Relaxed crystal structures

Fe2VO4F (I41/amd), relaxed in r2SCAN+U:
{"group": "I4_1/amd", "origin": 2, "cell": {"a": 5.573, "c": 13.393}, "sites": [["Fe", "8c", 0, 0, 0], ["V", "4b", 0, 0.25, 0.375], ["F", "4a", 0, 0.75, 0.125], ["O", "16h", 0, 0.5026, 0.3016]]}

FeAlVO5 (C2/c), relaxed in r2SCAN+U:
{"group": "C2/c", "cell": {"a": 7.749, "b": 7.545, "c": 7.43, "beta": 121.3}, "sites": [["Fe", "4a", 0, 0, 0], ["V", "4c", 0.25, 0.25, 0], ["Al", "4e", 0, 0.3765, 0.25], ["O", "4e", 0, 0.8608, 0.25], ["O", "8f", 0.2988, -0.0168, 0.5883], ["O", "8f", 0.5691, 0.2569, 0.6086]]}

FeVO(PO4) (C2/c), relaxed in r2SCAN+U:
{"group": "C2/c", "cell": {"a": 7.565, "b": 7.686, "c": 7.22, "beta": 121.4}, "sites": [["Fe", "4a", 0, 0, 0], ["V", "4c", 0.25, 0.25, 0], ["P", "4e", 0, 0.3756, 0.25], ["O", "4e", 0, 0.8586, 0.25], ["O", "8f", 0.3177, 0.0092, 0.5932], ["O", "8f", 0.5774, 0.2467, 0.6377]]}

Fe12V5O26(PO4) (C2), relaxed in r2SCAN+U:
{"group": "C2", "cell": {"a": 7.834, "b": 7.808, "c": 19.296, "beta": 100.5}, "sites": [["Fe", "4c", 0.9065, -0.0052, 0.0801], ["Fe", "4c", 0.7471, 0, 0.248], ["Fe", "4c", 0.5835, 0.0061, 0.416], ["Fe", "4c", 0.1609, 0.7395, 0.0799], ["Fe", "4c", -0.0025, 0.25, 0.2476], ["Fe", "4c", 0.8332, 0.7564, 0.4162], ["P", "2a", 0, 0.3649, 0], ["V", "4c", 0.8252, 0.6161, 0.1647], ["V", "4c", 0.6682, 0.3829, 0.3313], ["V", "2b", 0, 0.1271, 0.5], ["O", "2a", 0, 0.8849, 0], ["O", "4c", 0.8216, 0.1013, 0.1615], ["O", "4c", 0.6745, 0.9029, 0.3337], ["O", "2b", 0, 0.6128, 0.5], ["O", "4c", 0.6426, 0.9837, 0.0394], ["O", "4c", 0.413, 0.7485, 0.0481], ["O", "4c", 0.1623, 0.9855, 0.1251], ["O", "4c", 0.4898, 0.9893, 0.2074], ["O", "4c", 0.0053, 0.01, 0.2879], ["O", "4c", 0.3299, 0.0143, 0.3719], ["O", "4c", 0.8352, 0.997, 0.4614], ["O", "4c", 0.4102, 0.2422, 0.1081], ["O", "4c", 0.2438, 0.2488, 0.2209], ["O", "4c", 0.2521, 0.7512, 0.2756], ["O", "4c", 0.0833, 0.7572, 0.3883], ["O", "4c", 0.0798, 0.2554, 0.4421]]}

Fe12V5O26(PO4) (C2), relaxed in r2SCAN+U:
{"group": "C2", "cell": {"a": 7.832, "b": 23.442, "c": 7.402, "beta": 121.28}, "sites": [["Fe", "4c", -0.0007, 0, 0.2473], ["Fe", "4c", -0.0001, 0.3311, 0.2504], ["Fe", "4c", -0.0092, 0.6627, 0.2464], ["Fe", "4c", 0.2432, 0.2455, 0.2472], ["Fe", "4c", 0.2521, 0.5825, 0.2472], ["Fe", "4c", 0.2473, 0.9142, 0.2497], ["P", "2a", 0, 0.1225, 0], ["V", "2a", 0, 0.4575, 0], ["V", "2a", 0, 0.7883, 0], ["V", "2b", 0, 0.2045, 0.5], ["V", "2b", 0, 0.538, 0.5], ["V", "2b", 0, 0.8719, 0.5], ["O", "2a", 0, 0.2953, 0], ["O", "2a", 0, 0.6285, 0], ["O", "2a", 0, 0.9626, 0], ["O", "2b", 0, 0.037, 0.5], ["O", "2b", 0, 0.3674, 0.5], ["O", "2b", 0, 0.6979, 0.5], ["O", "4c", 0.184, 0.1617, 0.1185], ["O", "4c", 0.2042, 0.501, 0.1247], ["O", "4c", 0.2024, 0.8318, 0.1313], ["O", "4c", 0.9692, 0.0843, 0.1497], ["O", "4c", 0.9677, 0.4142, 0.1645], ["O", "4c", 0.9563, 0.7452, 0.1575], ["O", "4c", 0.2949, 0.9951, 0.3783], ["O", "4c", 0.2964, 0.328, 0.3783], ["O", "4c", 0.2932, 0.6623, 0.3775], ["O", "4c", 0.5268, 0.0803, 0.3299], ["O", "4c", 0.5253, 0.4154, 0.3315], ["O", "4c", 0.5259, 0.7477, 0.331]]}

Fe12V5O26(PO4) (C2), relaxed in r2SCAN+U:
{"group": "C2", "cell": {"a": 23.512, "b": 7.803, "c": 7.376, "beta": 120.92}, "sites": [["Fe", "4c", 0.0004, 0.0082, 0.2479], ["Fe", "4c", 0.3344, 0, 0.2597], ["Fe", "4c", 0.6619, -0.0059, 0.2375], ["Fe", "4c", 0.0799, 0.7434, 0.2431], ["Fe", "4c", 0.4178, 0.7558, 0.2496], ["Fe", "4c", 0.7493, 0.7494, 0.2502], ["P", "2a", 0, 0.3743, 0], ["V", "4c", 0.3344, 0.3781, 0.0024], ["V", "2b", 0, 0.6264, 0.5], ["V", "4c", 0.3326, 0.617, 0.4988], ["O", "2a", 0, 0.897, 0], ["O", "4c", 0.3364, 0.897, 0.0075], ["O", "2b", 0, 0.1182, 0.5], ["O", "4c", 0.3382, 0.0999, 0.5128], ["O", "4c", 0.0608, 0.4923, 0.1122], ["O", "4c", 0.4013, 0.5115, 0.1251], ["O", "4c", 0.7344, 0.5054, 0.1344], ["O", "4c", 0.9912, 0.2597, 0.1535], ["O", "4c", 0.323, 0.2525, 0.1703], ["O", "4c", 0.6516, 0.2442, 0.1526], ["O", "4c", 0.0993, 0.988, 0.3805], ["O", "4c", 0.4325, 0.9953, 0.384], ["O", "4c", 0.7636, 0.9897, 0.3735], ["O", "4c", 0.175, 0.2445, 0.3273], ["O", "4c", 0.5069, 0.2558, 0.3272], ["O", "4c", 0.8425, 0.2477, 0.3328]]}
